Relaxed structures: P63/mmc Ru(0001) on Pm-3m MgAu(111)

3 cells of Ru(0001) on 1 of MgAu(111), with [01-10] along [10-1]; the film is strained by −1.6% and −1.6% in the plane and +0.9% along its normal. The learned potential PET-MAD placed the film on the substrate, for up to three pairs of terminations. DFT then relaxed up to 6 Å on each side of the interface, with the rest of the substrate held and the rest of the film rigid, and the same atoms of each slab alone.

The interface (Au7Mg7Ru18), relaxed in r2SCAN+rVV10:
32
Lattice="4.6009 0 0 -2.3004 3.9845 0 0 0 38.4" pbc="T T F"
Mg -0.001 2.656 6.857
Au 2.303 1.327 7.719
Mg 2.3 3.984 8.607
Au -0.002 2.655 9.648
Mg 2.301 1.327 10.53
Au 2.299 3.983 11.461
Mg 0 2.656 12.422
Au 2.3 1.328 13.361
Mg 2.298 3.98 14.318
Au 0.006 2.641 15.305
Mg 2.301 1.315 16.083
Au 2.289 3.975 17.134
Mg -0.025 2.649 18.314
Au 2.273 1.321 18.686
Ru -0.796 3.963 20.949
Ru 3.82 1.317 20.955
Ru 1.509 2.656 20.957
Ru 2.279 1.313 23.026
Ru -0.026 2.645 23.026
Ru 2.282 3.974 23.04
Ru 3.811 1.318 25.174
Ru 1.514 2.645 25.172
Ru -0.787 3.974 25.174
Ru 2.28 1.317 27.349
Ru -0.021 2.646 27.349
Ru 2.28 3.974 27.349
Ru 3.813 1.318 29.513
Ru 1.513 2.646 29.513
Ru -0.788 3.975 29.513
Ru 2.281 1.318 31.584
Ru -0.019 2.646 31.584
Ru 2.281 3.975 31.584

The strained slab of P63/mmc Ru(0001) alone (Ru18), relaxed in r2SCAN+rVV10:
18
Lattice="4.6009 0 0 -2.3004 3.9845 0 0 0 24" pbc="T T F"
Ru 3.822 1.309 6.68
Ru 1.522 2.637 6.68
Ru -0.779 3.966 6.68
Ru 2.284 1.301 8.75
Ru -0.017 2.629 8.75
Ru 2.284 3.957 8.75
Ru 3.82 1.305 10.893
Ru 1.519 2.633 10.893
Ru -0.781 3.962 10.893
Ru 2.286 1.304 13.067
Ru -0.015 2.633 13.067
Ru 2.286 3.961 13.067
Ru 3.819 1.305 15.231
Ru 1.518 2.634 15.231
Ru -0.782 3.962 15.231
Ru 2.287 1.305 17.302
Ru -0.013 2.634 17.302
Ru 2.287 3.962 17.302

The interface (Au7Mg7Ru18), relaxed in r2SCAN+rVV10:
32
Lattice="4.6009 0 0 -2.3004 3.9845 0 0 0 38.4" pbc="T T F"
Au 2.302 1.326 7.022
Mg -2.299 3.984 7.638
Au 0 2.657 8.494
Mg 2.301 1.328 9.626
Au -2.3 3.984 10.502
Mg 0.001 2.656 11.4
Au 2.3 1.328 12.374
Mg 0 0 13.313
Au -0.014 2.663 14.266
Mg 2.276 1.338 15.31
Au 4.564 0.018 16.003
Mg -0.015 2.65 17.134
Au 2.295 1.308 18.319
Mg 2.295 3.966 18.623
Ru 3.806 1.331 20.806
Ru 1.512 2.598 20.808
Ru -0.739 3.962 20.805
Ru 2.294 1.301 22.894
Ru -0.009 2.633 22.895
Ru 2.294 3.958 22.867
Ru 3.828 1.304 25.028
Ru 1.528 2.632 25.03
Ru -0.774 3.961 25.028
Ru 2.295 1.306 27.203
Ru -0.006 2.634 27.203
Ru 2.295 3.962 27.203
Ru 3.828 1.307 29.367
Ru 1.527 2.635 29.367
Ru -0.773 3.963 29.367
Ru 2.296 1.307 31.438
Ru -0.005 2.635 31.438
Ru 2.296 3.963 31.438
